Relaxed surfaces of RhBi (Cmcm)

Miller indices refer to the conventional cell with roughly a = 3.5 Å, b = 10.7 Å, c = 4.2 Å. A slab's termination, or an adsorbate's site, needn't be the most stable one. Unless it was free, the lattice is the bulk crystal's, which may come from another functional.

A (010) slab (4 Bi and 4 Rh atoms), relaxed in RPBE:
8
Lattice="3.6317 0 0 0 4.3087 0 0 0 22.9094" pbc="T T F"
Bi 0 1.077 7.269
Rh 1.816 3.232 7.861
Rh 1.816 1.077 9.592
Bi 0 3.232 10.247
Bi 1.816 1.077 12.663
Rh 0 3.232 13.318
Rh 0 1.077 15.049
Bi 1.816 3.232 15.641

A (010) slab with CO added as an adsorbate (8 Bi, 1 C, 1 O and 8 Rh atoms), relaxed in RPBE with the first 8 atoms held:
18
Lattice="3.6317 4.3087 0 -3.6317 4.3087 0 0 0 22.9094" pbc="T T F"
Bi 0 1.077 6.019
Bi 0 5.386 6.019
Rh -1.816 3.232 6.611
Rh 1.816 3.232 6.611
Rh -1.816 5.386 8.342
Rh 1.816 5.386 8.342
Bi 0 3.232 8.997
Bi 0 7.54 8.997
Bi 1.799 5.301 11.333
Bi -1.818 5.494 11.401
Rh 0.209 7.653 12.142
Rh -0.182 3.107 12.155
Rh -0.284 5.362 13.797
Bi 1.854 3.485 14.232
Rh 0.449 1.026 14.366
Bi -1.801 2.886 14.438
C 0.499 1.097 16.212
O 0.541 1.12 17.376

A (010) slab with CO added as an adsorbate (8 Bi, 1 C, 1 O and 8 Rh atoms), relaxed in RPBE with the first 8 atoms held:
18
Lattice="3.6317 4.3087 0 -3.6317 4.3087 0 0 0 22.9094" pbc="T T F"
Bi 0 1.077 6.019
Bi 0 5.386 6.019
Rh -1.816 3.232 6.611
Rh 1.816 3.232 6.611
Rh -1.816 5.386 8.342
Rh 1.816 5.386 8.342
Bi 0 3.232 8.997
Bi 0 7.54 8.997
Bi 1.816 5.358 11.276
Bi -1.816 5.439 11.446
Rh -0.097 3.223 12.173
Rh 0.097 7.533 12.173
Rh 0.472 1.072 14.095
Rh -0.469 5.38 14.095
Bi 1.817 3.659 14.275
Bi -1.815 2.78 14.391
C -1.814 5.396 15.62
O -1.814 5.42 16.808

A (010) slab (8 Bi and 8 Rh atoms), relaxed in RPBE with the first 8 atoms held:
16
Lattice="3.6317 4.3087 0 -3.6317 4.3087 0 0 0 22.9094" pbc="T T F"
Bi 0 1.077 6.019
Bi 0 5.386 6.019
Rh -1.816 3.232 6.611
Rh 1.816 3.232 6.611
Rh -1.816 5.386 8.342
Rh 1.816 5.386 8.342
Bi 0 3.232 8.997
Bi 0 7.54 8.997
Bi 1.829 5.315 11.377
Bi -1.797 5.481 11.382
Rh -0.129 3.222 12.068
Rh 0.162 7.548 12.075
Rh -0.302 5.38 13.844
Rh 0.408 1.077 13.863
Bi 1.861 3.473 14.314
Bi -1.773 2.986 14.419
